Relaxed structures from a DFT study of these cases:
- an O vacancy with added F near the interface of Al2O3 on As-terminated In0.5Ga0.5As(001)
- an O vacancy near the interface of Al2O3 on As-terminated In0.5Ga0.5As(001)

They can include metastable forms and reference structures, such as a clean host or a free molecule. Learned potentials proposed many of the starting structures, and made any amorphous part.

A periodic cell (Al58As56FGa24H4In24O80, charge +1), relaxed in r2SCAN:
247
Lattice="11.849 0 0 0 11.7451 0 -0.5169 -0.4714 31.2563" pbc="T T T"
As 0.929 0.706 0.231
As 7.96 2.094 0.231
As 4.157 4.697 0.201
As 8.106 7.714 0.254
As 10.613 4.775 0.4
H 5.26 5.714 0.446
As 0.639 6.444 0.514
As 3.462 9.314 0.634
As 9.589 9.672 0.649
In 11.782 2.71 1.571
In 5.782 8.685 1.561
Ga 2.636 11.42 1.614
Ga 8.511 -0.024 1.738
In 5.718 2.889 1.663
Ga 2.609 5.665 1.898
Ga 8.98 5.89 1.855
In 11.671 8.556 1.891
As 4.097 1.256 3.012
As 10.064 1.341 3.122
As 7.363 4.364 3.119
As 4.164 7.144 3.186
As 7.245 10.13 3.218
As 1.404 4.063 3.303
As 1.375 10.076 3.309
As 10.111 7.229 3.518
Ga 8.66 2.776 4.58
In 5.632 11.604 4.641
Ga 2.827 2.657 4.671
In 5.681 5.653 4.688
Ga 2.782 8.577 4.678
In 11.557 11.551 4.666
In 11.693 5.582 4.774
Ga 8.628 8.686 4.77
As 1.401 1.218 6.127
As 7.301 1.294 6.09
As 4.146 4.13 6.17
As 10 4.161 6.168
As 1.431 7.115 6.175
As 7.264 7.147 6.165
As 4.102 10.086 6.151
As 10.017 10.108 6.213
In 11.647 2.692 7.587
Ga 2.765 5.617 7.595
Ga 8.639 5.665 7.606
In 5.693 8.621 7.63
In 11.641 8.579 7.618
Ga 2.728 11.507 7.628
Ga 8.643 11.581 7.599
In 5.733 2.69 7.65
As 4.111 1.218 9.112
As 10.041 1.24 9.073
As 1.382 4.174 9.066
As 7.305 4.187 9.121
As 4.118 7.083 9.059
As 10.006 7.123 9.088
As 1.38 10.04 9.12
As 7.3 10.101 9.084
Ga 2.735 2.706 10.53
Ga 8.691 2.693 10.53
In 11.577 5.595 10.515
Ga 2.763 8.521 10.518
Ga 8.651 8.625 10.54
In 5.661 5.629 10.575
In 5.716 11.513 10.601
In 11.617 11.523 10.566
As 1.358 7.041 11.95
As 1.358 1.284 12.017
As 10.045 4.093 12.043
As 7.263 7.138 12.002
As 4.154 9.946 12.002
As 7.342 1.262 12.053
As 4.091 4.125 12.07
As 10.014 10.072 12.059
Ga 8.613 5.603 13.347
Ga 2.779 11.489 13.312
In -0.164 8.564 13.395
In 5.759 2.707 13.549
Ga 2.614 5.543 13.461
Ga 8.695 -0.169 13.561
In -0.225 2.672 13.614
In 5.718 8.532 13.601
As 4.178 1.068 14.825
As 10.064 6.965 14.761
As 1.34 10.18 14.788
As 3.896 7.061 14.898
As 7.299 4.313 15.025
As 7.356 10.084 15.054
As 10.046 1.255 15.195
As 1.367 4.096 15.154
Ga 9.148 8.762 16.063
Ga 2.713 8.793 16.248
Ga 2.765 2.332 16.384
In 5.326 5.47 16.362
Ga 8.579 2.816 16.52
In 11.519 5.647 16.489
In 5.587 11.412 16.574
In -0.126 11.459 16.617
As 0.694 7.858 17.509
As 4.508 3.393 17.734
As 2.08 0.439 17.815
As 5.954 7.671 17.827
H 8.376 0.316 17.901
As 10.617 9.361 17.915
As 7.248 1.332 17.957
As 4.256 9.596 18.005
As 9.879 4.515 18.249
H 1.051 7.625 18.964
Al 2.877 4.017 19.29
O 9.723 -0.165 19.737
O 1.297 4.745 19.669
Al 5.121 6.306 19.715
F 6.794 5.492 19.832
O 0.028 2.061 19.941
Al -0.237 3.828 19.872
Al 8.607 5.736 19.987
Al 6.939 8.192 19.985
Al 1.593 1.139 20.07
O 6.957 9.908 20.065
O 3.677 5.421 20.16
O 4.59 0.507 20.367
O 2.75 2.58 20.446
O 8.591 7.519 20.426
Al 10.466 1.143 20.52
Al 7.497 1.923 20.457
O 9.213 2.442 20.549
Al 8.405 10.857 20.52
Al 4.48 2.147 20.729
O 6.078 2.968 20.727
Al 5.705 11.044 20.781
Al 2.081 5.97 20.917
O 5.52 7.558 20.984
O 7.226 0.3 21.122
O 1.164 -0.001 21.307
O 2.665 7.618 21.374
O 11.143 3.994 21.605
O 8.707 5.054 21.609
O 0.391 6.494 21.573
Al 9.856 8.325 21.671
O -0.295 8.981 21.807
O 9.118 9.937 21.85
Al 4.207 8.342 21.999
O 4.806 10.081 22.021
Al 9.364 3.436 22.06
O 10.547 0.806 22.284
O 2.058 4.902 22.394
Al 1.111 7.951 22.373
Al 0.663 10.498 22.371
O 7.774 2.613 22.547
O 4.364 2.832 22.463
Al 6.147 3.504 22.475
Al 0.248 5.084 22.63
Al 2.746 3.405 22.908
O 6.39 5.177 22.938
Al 7.985 5.991 23.014
O 9.338 7.262 22.996
O 1.944 9.485 23.026
Al 9.732 10.901 23.235
Al 11.452 1.919 23.341
O 1.237 2.63 23.335
Al 4.783 11.025 23.602
O 5.86 0.783 23.672
O 10.121 3.048 23.689
O 4.153 7.793 23.702
O 11.412 10.763 23.815
O 8.454 0.103 23.963
Al 7.435 1.559 23.975
O 3.517 0.581 24.133
O 1.262 7.371 24.065
O 6.16 3.084 24.327
O -0.337 5.228 24.323
O 7.17 7.213 24.309
O 8.446 4.947 24.44
O 6.145 10.091 24.389
Al 4.65 1.965 24.465
O 9.085 9.552 24.509
Al 2.61 8.637 24.557
O 3.259 3.381 24.674
Al 8.866 7.827 24.658
Al 5.442 7.244 24.788
Al 10.033 4.337 24.94
Al 6.673 4.71 24.903
O 3.779 10.032 24.852
O 0.048 1.403 24.971
Al 7.727 10.542 24.964
Al 1.532 2.434 25.262
O 5.115 5.557 25.295
Al 0.823 6.205 25.336
Al -0.114 -0.265 25.396
Al 3.03 -0.244 25.696
O 7.915 1.69 25.787
Al 3.642 4.703 25.865
O 1.377 10.775 25.933
O 2.463 5.94 25.952
O 9.663 7.084 25.963
Al 5.347 9.902 26.009
O 2.478 1.348 26.319
O 4.954 2 26.276
O 0.966 3.693 26.295
O 5.325 8.153 26.317
O 2.257 8.476 26.313
O 10.351 0.097 26.48
O 9.91 3.471 26.468
Al 9.523 1.704 26.61
O 6.83 4.183 26.631
O 7.148 10.29 26.601
Al 6.581 2.428 26.705
O 0.322 6.782 26.942
O 4.428 11.151 26.895
Al 10.611 7.63 27.299
O 11.182 9.321 27.291
Al 1.173 9.603 27.35
O 3.526 3.9 27.476
Al 2.17 7.028 27.493
Al 3.53 2.081 27.564
Al 1.131 3.69 28.023
Al 5.233 7.667 28.044
Al 10.672 10.899 28.009
Al 6.785 4.904 28.239
O 3.863 6.568 28.246
Al 9.722 3.736 28.319
Al 7.74 10.052 28.263
O 9.402 1.959 28.385
O 6.932 2.098 28.38
O 6.628 6.64 28.389
O 8.47 8.499 28.374
O 0.519 11.194 28.375
O 1.895 2.173 28.667
O -0.471 4.138 28.719
O 8.485 4.954 28.71
O 1.71 5.342 28.723
O 1.817 8.501 28.664
O 9.085 11.158 28.725
Al 4.789 11.272 28.66
O 4.745 9.202 28.799
O 4.499 1.388 28.915
O 10.371 6.795 28.868
Al 3.663 4.937 28.992
O 6.588 11.22 29
Al 8.457 6.881 29.087
Al 8.011 0.854 29.182
O 5.472 4.172 29.178
O 3.026 11.086 29.229
Al 1.595 0.499 29.382
Al -0.053 5.771 29.355
Al 3.103 9.317 29.601
Al 5.721 2.432 29.669
H 9.504 9.411 30.479

A periodic cell (Al58As56FGa24H4In24O80, charge +1), relaxed in r2SCAN:
247
Lattice="11.849 0 0 0 11.7451 0 -0.5169 -0.4714 31.2563" pbc="T T T"
As 0.927 0.721 0.209
As 4.122 4.688 0.194
As 7.944 2.064 0.258
As 8.112 7.73 0.251
As 10.627 4.792 0.393
H 5.231 5.706 0.414
As 0.647 6.465 0.508
As 3.458 9.326 0.617
As 9.594 9.686 0.649
In 11.788 2.722 1.569
In 5.775 8.699 1.562
Ga 2.633 11.435 1.599
In 5.702 2.909 1.694
Ga 8.512 -0.019 1.76
Ga 8.989 5.908 1.849
Ga 2.608 5.678 1.907
In 11.673 8.575 1.899
As 4.086 1.267 3.017
As 10.074 1.355 3.123
As 7.37 4.388 3.115
As 4.167 7.159 3.184
As 7.241 10.141 3.218
As 1.402 4.079 3.305
As 1.381 10.101 3.306
As 10.113 7.245 3.518
Ga 8.671 2.798 4.582
In 5.637 11.627 4.647
Ga 2.829 2.683 4.683
In 5.694 5.682 4.696
Ga 2.79 8.603 4.68
In 11.571 11.578 4.678
In 11.7 5.606 4.782
Ga 8.633 8.71 4.776
As 1.406 1.25 6.139
As 7.306 1.322 6.087
As 4.152 4.161 6.172
As 10.005 4.189 6.169
As 1.437 7.144 6.174
As 7.267 7.183 6.174
As 4.109 10.11 6.152
As 10.022 10.137 6.214
In 11.653 2.73 7.603
Ga 2.773 5.654 7.606
Ga 8.652 5.704 7.611
In 11.647 8.609 7.625
Ga 2.74 11.536 7.633
Ga 8.648 11.614 7.607
In 5.744 2.723 7.654
In 5.695 8.654 7.653
As 4.124 1.25 9.111
As 10.04 1.282 9.078
As 1.388 4.216 9.078
As 7.31 4.237 9.112
As 4.108 7.125 9.079
As 10.022 7.152 9.097
As 1.389 10.074 9.116
As 7.31 10.135 9.095
Ga 2.751 2.743 10.531
Ga 8.699 2.759 10.53
In 11.602 5.647 10.55
In 5.675 5.678 10.581
Ga 2.745 8.559 10.552
Ga 8.666 8.656 10.554
In 5.724 11.55 10.615
In 11.628 11.559 10.555
As 1.363 1.321 12.006
As 7.348 1.333 12.035
As 1.344 7.103 12.02
As 7.275 7.175 12.011
As 4.148 9.99 12.015
As 10.05 10.105 12.05
As 10.052 4.148 12.061
As 4.097 4.175 12.062
Ga 2.758 11.525 13.324
Ga 8.632 5.66 13.39
Ga 8.731 -0.1 13.495
In 5.758 2.762 13.546
Ga 2.648 5.595 13.488
In -0.21 8.6 13.501
In -0.191 2.727 13.608
In 5.724 8.578 13.606
As 4.123 1.168 14.814
As 1.387 10.188 14.846
As 3.972 7.047 14.95
As 9.946 7.082 14.864
As 7.389 10.193 14.932
As 7.283 4.36 15.036
As 10.107 1.263 15.156
As 1.371 4.17 15.161
Ga 8.775 8.696 16.33
Ga 2.81 8.789 16.287
Ga 2.745 2.421 16.424
Ga 8.626 2.832 16.407
In 5.591 11.449 16.405
In 11.516 5.745 16.458
In 5.456 5.597 16.553
In -0.126 11.444 16.66
As 6.548 7.837 17.544
As 0.717 7.915 17.537
H 8.39 0.29 17.776
As 2.09 0.506 17.825
As 7.278 1.322 17.794
As 4.522 3.423 17.793
As 4.609 9.505 17.899
As 10.594 9.385 17.973
As 9.948 4.519 18.233
H 1.036 7.595 18.984
Al 2.958 3.994 19.41
O 9.667 -0.147 19.726
O 1.385 4.744 19.726
F 6.837 5.524 19.784
Al -0.189 3.836 19.864
Al 6.914 8.111 19.884
O 0.013 2.058 19.964
Al 8.695 5.726 19.954
Al 1.567 1.12 20.088
O 6.962 9.825 20.112
Al 7.488 1.849 20.199
O 4.554 0.464 20.306
O 8.595 7.485 20.432
Al 10.434 1.145 20.51
O 9.155 2.421 20.527
O 3.808 5.222 20.506
Al 8.381 10.819 20.513
O 2.721 2.563 20.628
Al 4.504 2.096 20.687
O 6.124 2.904 20.693
Al 5.676 10.989 20.677
Al 5.428 5.761 20.889
O 7.182 0.294 21.018
Al 2.123 5.91 21.012
O 5.55 7.527 21.004
O 1.124 -0.04 21.296
O 2.678 7.578 21.377
O 11.132 3.971 21.588
O 8.714 5.025 21.587
O 0.405 6.463 21.579
Al 9.837 8.308 21.646
O -0.309 8.951 21.833
O 9.122 9.931 21.85
Al 9.346 3.396 22.034
Al 4.192 8.372 21.969
O 4.797 10.087 21.993
O 10.498 0.813 22.284
O 6.239 5.2 22.373
Al 1.103 7.923 22.366
Al 0.655 10.466 22.37
O 4.415 2.746 22.45
Al 6.18 3.384 22.462
O 2.002 4.827 22.47
Al 0.203 5.065 22.628
O 7.806 2.628 22.651
Al 2.716 3.258 22.741
Al 7.928 5.974 22.925
O 9.319 7.215 22.966
O 1.948 9.457 23.006
Al 9.74 10.896 23.218
O 1.237 2.494 23.306
Al 11.415 1.9 23.355
Al 4.812 11.031 23.579
O 5.897 0.81 23.713
O 10.115 3.073 23.683
O 4.154 7.768 23.665
O 11.416 10.782 23.812
O 8.48 0.077 24.002
Al 7.481 1.533 24.008
O 3.547 0.561 24.102
O 1.27 7.345 24.056
O 7.116 7.151 24.181
O 6.111 3.206 24.298
O -0.39 5.238 24.311
Al 4.644 1.987 24.434
O 8.313 4.918 24.381
O 6.157 10.077 24.367
Al 2.605 8.617 24.54
O 9.077 9.496 24.498
O 3.241 3.343 24.602
Al 8.841 7.775 24.609
Al 5.424 7.232 24.764
O 3.788 10.009 24.825
Al 9.972 4.366 24.919
O -0.019 1.439 25.019
Al 7.739 10.502 24.966
Al 6.696 4.645 25.13
Al 1.536 2.433 25.211
O 5.148 5.528 25.252
Al 0.844 6.143 25.305
Al -0.122 -0.25 25.403
Al 3.034 -0.259 25.661
O 7.9 1.702 25.805
Al 3.627 4.657 25.802
O 2.5 5.94 25.917
O 9.597 7.003 25.935
O 1.373 10.77 25.909
Al 5.342 9.887 25.988
O 0.991 3.726 26.235
O 2.475 1.34 26.27
O 4.957 2 26.252
O 5.346 8.127 26.295
O 2.263 8.471 26.297
O 10.319 0.07 26.475
O 9.862 3.499 26.452
Al 9.534 1.705 26.603
O 7.136 10.277 26.594
Al 6.564 2.343 26.79
O 6.825 4.108 26.767
O 0.319 6.756 26.882
O 4.428 11.144 26.866
Al 10.603 7.58 27.24
O 11.161 9.282 27.247
Al 1.158 9.584 27.323
O 3.534 3.888 27.439
Al 3.511 2.067 27.536
Al 2.164 7.013 27.466
Al 1.115 3.688 27.974
Al 5.223 7.645 28.034
Al 10.643 10.852 27.989
O 3.853 6.551 28.232
Al 9.706 3.732 28.324
Al 7.716 10.033 28.262
O 0.489 11.163 28.345
O 9.39 1.956 28.372
Al 6.768 4.874 28.36
O 6.606 6.611 28.405
O 8.441 8.479 28.353
O 6.912 2.043 28.452
O 1.869 2.16 28.609
O 1.79 8.474 28.639
Al 4.765 11.241 28.639
O 11.37 4.127 28.685
O 1.696 5.329 28.686
O 9.068 11.134 28.725
O 8.478 4.943 28.76
O 10.369 6.776 28.827
O 4.717 9.185 28.763
O 4.47 1.363 28.89
Al 3.633 4.918 28.974
O 6.562 11.187 29.003
Al 8.462 6.88 29.098
Al 8.012 0.819 29.223
O 5.435 4.125 29.223
O 2.993 11.061 29.181
Al 1.567 0.482 29.346
Al -0.066 5.752 29.357
Al 3.074 9.296 29.577
Al 5.671 2.379 29.722
H 9.515 9.425 30.48

A periodic cell (Al58As56FGa24H4In24O80, charge +1), relaxed in r2SCAN:
247
Lattice="11.849 0 0 0 11.7451 0 -0.5169 -0.4714 31.2563" pbc="T T T"
As 0.948 0.736 0.22
As 7.957 2.113 0.216
As 4.144 4.691 0.174
As 8.12 7.726 0.251
As 10.634 4.789 0.37
H 5.25 5.711 0.401
As 0.651 6.464 0.479
As 3.499 9.357 0.627
As 9.607 9.682 0.64
In 11.796 2.732 1.566
In 5.805 8.699 1.565
Ga 2.659 11.452 1.608
Ga 8.53 -0.012 1.734
In 5.724 2.91 1.676
Ga 9.005 5.897 1.841
Ga 2.619 5.676 1.881
In 11.689 8.566 1.888
As 4.116 1.267 3.019
As 10.086 1.351 3.113
As 7.388 4.378 3.114
As 4.184 7.148 3.169
As 7.273 10.14 3.215
As 1.423 4.078 3.295
As 1.399 10.092 3.296
As 10.134 7.231 3.511
Ga 8.685 2.782 4.58
In 5.66 11.61 4.645
Ga 2.847 2.673 4.677
In 5.705 5.668 4.689
Ga 2.807 8.586 4.669
In 11.583 11.561 4.666
In 11.718 5.592 4.779
Ga 8.655 8.691 4.774
As 1.427 1.225 6.13
As 7.332 1.296 6.09
As 4.134 10.082 6.146
As 4.175 4.138 6.172
As 10.03 4.162 6.165
As 1.463 7.121 6.173
As 7.292 7.154 6.171
As 10.049 10.112 6.213
In 11.674 2.696 7.601
Ga 2.795 5.624 7.607
Ga 8.676 5.667 7.611
In 5.717 8.621 7.649
In 11.672 8.581 7.625
Ga 2.76 11.503 7.626
Ga 8.674 11.581 7.609
In 5.764 2.692 7.653
As 4.151 1.204 9.108
As 10.071 1.241 9.086
As 1.413 4.176 9.078
As 7.341 4.189 9.116
As 4.14 7.084 9.083
As 10.053 7.112 9.095
As 1.42 10.034 9.122
As 7.342 10.091 9.093
Ga 2.775 2.692 10.526
Ga 8.724 2.706 10.543
In 5.706 5.628 10.581
In 11.629 5.605 10.554
Ga 2.779 8.514 10.558
Ga 8.694 8.606 10.555
In 5.754 11.501 10.611
In 11.655 11.512 10.564
As 1.4 1.268 12.012
As 1.389 7.043 12.028
As 7.306 7.12 12.018
As 4.197 9.932 12.021
As 7.374 1.266 12.05
As 4.133 4.11 12.055
As 10.075 4.108 12.066
As 10.08 10.044 12.056
Ga 2.808 11.471 13.323
Ga 8.653 5.609 13.411
Ga 8.751 -0.186 13.511
Ga 2.698 5.523 13.49
In -0.172 8.538 13.502
In -0.165 2.682 13.598
In 5.778 2.696 13.554
In 5.752 8.499 13.625
As 4.168 1.091 14.846
As 1.454 10.116 14.826
As 10 7.01 14.88
As 4.024 6.949 14.981
As 7.416 10.088 14.976
As 10.126 1.209 15.125
As 7.285 4.296 15.051
As 1.426 4.095 15.155
Ga 2.83 8.683 16.291
Ga 2.765 2.333 16.442
Ga 8.617 2.733 16.383
Ga 8.898 8.661 16.351
In 5.616 11.347 16.447
In -0.268 5.661 16.462
In 5.491 5.512 16.632
In -0.083 11.398 16.581
As 0.733 7.867 17.535
As 6.613 7.685 17.703
H 8.402 0.217 17.784
As 2.085 0.444 17.841
As 7.287 1.24 17.801
As 4.459 3.382 17.892
As 4.612 9.391 17.922
As 10.673 9.414 17.952
As 9.962 4.368 18.115
H 1.069 7.581 18.989
Al 2.816 4.001 19.413
O 1.217 4.715 19.693
O 9.582 -0.228 19.758
Al -0.274 3.695 19.809
O -0.031 1.941 20.005
Al 9.309 5.799 19.961
Al 6.379 8.145 20.026
Al 1.562 1.068 20.104
O 4.568 0.519 20.23
Al 7.471 1.794 20.204
O 9.746 7.405 20.184
O 6.834 9.8 20.233
Al 10.367 1.057 20.539
Al 4.489 2.174 20.54
O 9.135 2.365 20.531
O 3.557 5.238 20.534
O 2.631 2.562 20.622
O 6.144 2.891 20.645
Al 8.334 10.709 20.592
Al 5.635 11.064 20.775
Al 1.854 5.894 20.989
O 4.971 7.727 21.042
O 7.185 0.267 21.091
F 7.367 7.289 21.262
O 1.263 -0.072 21.362
O 8.609 5.041 21.43
Al 4.824 6.04 21.354
O 11.017 3.996 21.498
O 2.473 7.503 21.451
Al 10.063 8.252 21.642
O 0.224 6.461 21.699
O 9.189 9.84 21.866
Al 9.253 3.437 21.977
O -0.19 9.02 21.953
Al 3.747 8.652 22.114
O 4.66 10.237 22.056
O 10.508 0.738 22.302
O 6.062 5.265 22.292
O 4.36 2.794 22.352
Al 6.118 3.433 22.384
O 1.845 4.779 22.442
Al 0.768 10.473 22.449
Al 1.031 7.854 22.504
O 7.749 2.666 22.629
Al 2.636 3.22 22.644
Al 0.062 5.001 22.65
Al 7.846 6.161 22.683
O 9.371 7.213 22.953
O 2.122 9.401 22.99
Al 9.783 10.816 23.24
O 1.179 2.453 23.3
Al 11.348 1.877 23.375
O 10.076 3.103 23.615
Al 4.791 11.103 23.636
O 5.871 0.864 23.707
O 4.073 7.777 23.703
Al 7.492 1.503 23.935
O -0.362 10.802 23.864
O 8.488 0.042 23.964
O 3.526 0.611 24.13
O 7.085 7.219 24.126
O 6.017 3.304 24.223
O 8.255 4.995 24.224
O 1.205 7.391 24.199
O 11.397 5.236 24.331
Al 4.617 2.064 24.403
O 6.139 10.125 24.383
O 9.094 9.479 24.525
O 3.191 3.394 24.553
Al 8.843 7.741 24.57
Al 2.611 8.587 24.669
Al 5.419 7.308 24.755
Al 9.862 4.418 24.851
O 3.769 10.043 24.875
Al 6.672 4.722 25.024
Al 7.747 10.49 24.966
O -0.097 1.516 25.079
Al 1.507 2.506 25.188
O 5.127 5.601 25.223
Al -0.118 -0.197 25.45
Al 0.818 6.039 25.383
Al 3.02 -0.203 25.689
O 7.895 1.742 25.724
Al 3.623 4.704 25.768
O 2.516 6.005 25.936
O 9.571 6.996 25.938
Al 5.339 9.945 26.016
O 1.374 10.813 25.955
O 4.936 2.078 26.221
O 0.993 3.86 26.185
O 2.436 1.413 26.26
O 5.338 8.181 26.298
O 9.819 3.547 26.387
O 2.268 8.521 26.401
O 10.279 0.07 26.467
Al 9.534 1.738 26.538
O 7.132 10.321 26.6
Al 6.566 2.407 26.711
O 6.835 4.173 26.674
O 0.306 6.748 26.936
O 4.431 11.228 26.871
Al 10.587 7.597 27.229
O 11.15 9.299 27.268
O 3.504 3.937 27.415
Al 1.14 9.629 27.388
Al 3.504 2.121 27.515
Al 2.152 7.043 27.517
Al 1.121 3.751 27.948
Al 5.216 7.691 28.034
Al 10.606 10.871 27.99
O 9.386 1.997 28.308
Al 9.693 3.776 28.253
Al 6.766 4.915 28.281
O 3.85 6.6 28.261
Al 7.688 10.081 28.277
O 6.902 2.09 28.377
O 6.6 6.648 28.38
O 8.402 8.527 28.375
O 0.449 11.209 28.356
O 1.841 2.211 28.587
O 11.357 4.18 28.621
Al 4.748 11.302 28.643
O 8.465 4.971 28.718
O 1.701 5.367 28.69
O 1.754 8.505 28.709
O 9.046 11.176 28.735
O 10.332 6.819 28.825
O 4.705 9.237 28.752
O 4.451 1.42 28.88
Al 3.645 4.951 28.963
O 6.539 11.246 29.001
Al 8.437 6.914 29.084
Al 8.005 0.882 29.177
O 5.438 4.168 29.161
O 2.967 11.102 29.162
Al 1.545 0.533 29.341
Al -0.086 5.8 29.317
Al 3.071 9.338 29.59
Al 5.683 2.43 29.674
H 9.53 9.413 30.47

A periodic cell (Al58As56FGa24H4In24O80, charge +1), relaxed in r2SCAN:
247
Lattice="11.849 0 0 0 11.7451 0 -0.5169 -0.4714 31.2563" pbc="T T T"
As 0.935 0.722 0.217
As 7.956 2.08 0.25
As 4.136 4.695 0.197
As 8.117 7.724 0.259
As 10.633 4.79 0.401
H 5.246 5.71 0.425
As 0.653 6.462 0.519
As 3.474 9.326 0.614
As 9.599 9.681 0.655
In 11.795 2.721 1.578
In 5.788 8.698 1.565
Ga 2.644 11.43 1.601
In 5.716 2.904 1.691
Ga 8.521 -0.02 1.76
Ga 2.619 5.675 1.914
Ga 8.996 5.899 1.858
In 11.677 8.57 1.907
As 4.099 1.261 3.017
As 10.082 1.349 3.13
As 7.379 4.379 3.122
As 4.18 7.158 3.192
As 7.253 10.135 3.227
As 1.415 4.073 3.312
As 1.391 10.095 3.307
As 10.123 7.235 3.526
Ga 8.679 2.788 4.59
Ga 2.843 2.671 4.687
In 5.706 5.673 4.701
Ga 2.796 8.598 4.685
In 5.644 11.619 4.652
In 11.58 11.566 4.683
In 11.71 5.596 4.79
Ga 8.644 8.695 4.786
As 1.421 1.233 6.145
As 7.316 1.309 6.094
As 4.169 4.146 6.177
As 10.018 4.174 6.179
As 1.449 7.134 6.18
As 7.288 7.159 6.186
As 4.113 10.106 6.16
As 10.038 10.119 6.221
In 11.669 2.71 7.606
Ga 2.79 5.642 7.603
Ga 8.671 5.678 7.636
In 5.704 8.638 7.638
In 11.659 8.591 7.639
Ga 8.658 11.593 7.607
In 5.76 2.711 7.666
Ga 2.748 11.527 7.657
As 4.141 1.244 9.134
As 10.056 1.254 9.075
As 1.408 4.202 9.07
As 7.331 4.204 9.141
As 4.136 7.105 9.073
As 10.043 7.131 9.123
As 1.399 10.05 9.141
As 7.315 10.11 9.085
Ga 2.77 2.756 10.545
Ga 8.725 2.707 10.552
In 11.637 5.615 10.567
In 5.7 5.67 10.589
Ga 2.782 8.533 10.553
Ga 8.655 8.631 10.555
In 5.743 11.522 10.618
In 11.616 11.526 10.574
As 1.374 1.309 11.98
As 1.414 7.057 12.027
As 7.29 7.155 12.041
As 4.178 9.959 12.025
As 7.383 1.258 12.061
As 10.075 4.116 12.063
As 4.124 4.192 12.09
As 10.004 10.082 12.062
Ga 2.769 11.518 13.285
Ga 8.65 5.617 13.405
In 11.623 8.534 13.403
In 5.81 2.751 13.505
Ga 8.696 -0.185 13.605
In -0.171 2.687 13.603
Ga 2.729 5.622 13.579
In 5.75 8.565 13.648
As 4.207 1.113 14.744
As 1.311 10.171 14.707
As 10.047 7.006 14.829
As 7.313 4.294 15.02
As 4.023 7.126 15.097
As 7.396 10.062 15.114
As 10.111 1.255 15.181
As 1.42 4.105 15.157
Ga 2.674 8.889 16.249
Ga 2.901 2.405 16.325
Ga 8.899 8.509 16.397
Ga 8.691 2.857 16.492
In 11.535 5.626 16.473
In 5.58 11.434 16.47
In 5.576 5.599 16.581
In -0.182 11.314 16.552
As 0.73 7.832 17.497
H 8.385 0.293 17.805
As 2.038 0.479 17.803
As 7.278 1.33 17.817
As 4.542 3.443 17.787
As 7.342 7.143 17.77
As 10.665 9.322 17.992
As 3.682 10.343 17.974
As 9.996 4.415 18.23
H 1.173 7.6 18.928
Al 2.966 4.02 19.396
O 9.67 -0.175 19.719
O 1.379 4.743 19.715
Al 8.522 5.85 19.723
Al -0.16 3.784 19.841
O 0.054 1.994 19.937
F 6.658 5.346 19.861
Al 6.898 8.152 19.868
O 6.881 9.881 20.004
Al 1.621 1.087 20.125
Al 7.482 1.851 20.231
O 4.522 0.48 20.366
Al 10.438 1.125 20.496
O 9.166 2.4 20.519
O 2.724 2.548 20.523
O 3.771 5.236 20.52
Al 8.36 10.806 20.483
O 8.532 7.554 20.559
Al 4.478 2.117 20.722
O 6.1 2.871 20.721
Al 5.674 11.035 20.727
Al 5.37 5.804 20.938
Al 2.092 5.921 21.002
O 5.495 7.576 20.958
O 7.193 0.289 21.051
O 1.189 -0.062 21.325
O 2.654 7.588 21.375
O 8.679 5.077 21.455
O 11.14 3.963 21.554
O 0.383 6.482 21.567
Al 9.813 8.315 21.682
O 9.088 9.944 21.848
O -0.326 8.971 21.856
Al 9.328 3.469 21.962
Al 4.152 8.408 21.97
O 4.797 10.107 22.012
O 10.533 0.794 22.269
O 6.207 5.239 22.41
Al 1.085 7.93 22.373
Al 0.654 10.469 22.393
O 4.366 2.804 22.455
Al 6.166 3.419 22.459
O 1.968 4.853 22.477
O 7.802 2.671 22.624
Al 0.166 5.086 22.609
Al 7.952 6.005 22.849
Al 2.711 3.335 22.858
O 9.374 7.198 23.006
O 1.955 9.457 23.011
Al 9.74 10.909 23.201
Al 11.402 1.925 23.34
O 1.24 2.505 23.337
O 10.102 3.102 23.631
Al 4.808 11.058 23.592
O 5.894 0.847 23.682
O 4.149 7.785 23.66
O 11.41 10.785 23.825
O 8.488 0.096 23.993
Al 7.49 1.556 23.975
O 3.553 0.587 24.121
O 1.262 7.354 24.062
O 7.12 7.178 24.152
O 6.103 3.231 24.29
O 8.314 4.944 24.331
O -0.398 5.246 24.303
Al 4.65 2.01 24.446
O 6.157 10.122 24.379
Al 2.603 8.626 24.546
O 9.071 9.503 24.492
O 3.244 3.381 24.641
Al 8.839 7.776 24.616
Al 5.434 7.26 24.749
O 3.784 10.027 24.83
Al 9.956 4.377 24.884
O -0.065 1.463 25.022
Al 7.749 10.523 24.97
Al 6.701 4.686 25.092
Al 1.498 2.441 25.242
O 5.15 5.562 25.255
Al 0.833 6.148 25.306
Al -0.138 -0.236 25.405
Al 3.029 -0.242 25.669
O 7.901 1.727 25.78
Al 3.642 4.696 25.829
O 2.491 5.957 25.924
O 1.365 10.796 25.913
O 9.572 7.02 25.964
Al 5.346 9.912 25.994
O 2.465 1.36 26.28
O 4.959 2.025 26.256
O 0.973 3.745 26.252
O 5.352 8.15 26.286
O 2.256 8.491 26.301
O 9.858 3.519 26.424
O 10.305 0.073 26.478
Al 9.538 1.72 26.578
O 7.144 10.297 26.6
O 6.835 4.142 26.737
Al 6.574 2.377 26.769
O 0.312 6.771 26.882
O 4.427 11.169 26.868
Al 10.6 7.596 27.249
O 11.159 9.298 27.258
Al 1.153 9.605 27.328
Al 3.51 2.09 27.542
O 3.53 3.91 27.452
Al 2.156 7.032 27.469
Al 1.113 3.71 27.99
Al 5.225 7.664 28.024
Al 10.639 10.869 27.996
O 3.853 6.57 28.227
O 9.393 1.977 28.347
Al 9.705 3.753 28.292
Al 6.773 4.896 28.337
Al 7.714 10.057 28.271
O 0.487 11.185 28.349
O 6.916 2.073 28.434
O 6.609 6.631 28.397
O 8.436 8.504 28.376
O 1.868 2.18 28.619
O 1.79 8.495 28.643
Al 4.766 11.268 28.641
O 11.363 4.147 28.685
O 8.481 4.96 28.748
O 1.693 5.351 28.698
O 9.068 11.156 28.737
O 10.369 6.798 28.839
O 4.721 9.204 28.755
O 4.472 1.387 28.893
Al 3.638 4.942 28.983
O 6.56 11.216 29.002
Al 8.46 6.897 29.098
Al 8.015 0.848 29.21
O 5.444 4.151 29.212
O 2.996 11.08 29.184
Al 1.568 0.499 29.352
Al -0.073 5.768 29.37
Al 3.081 9.313 29.575
Al 5.681 2.405 29.711
H 9.522 9.418 30.487
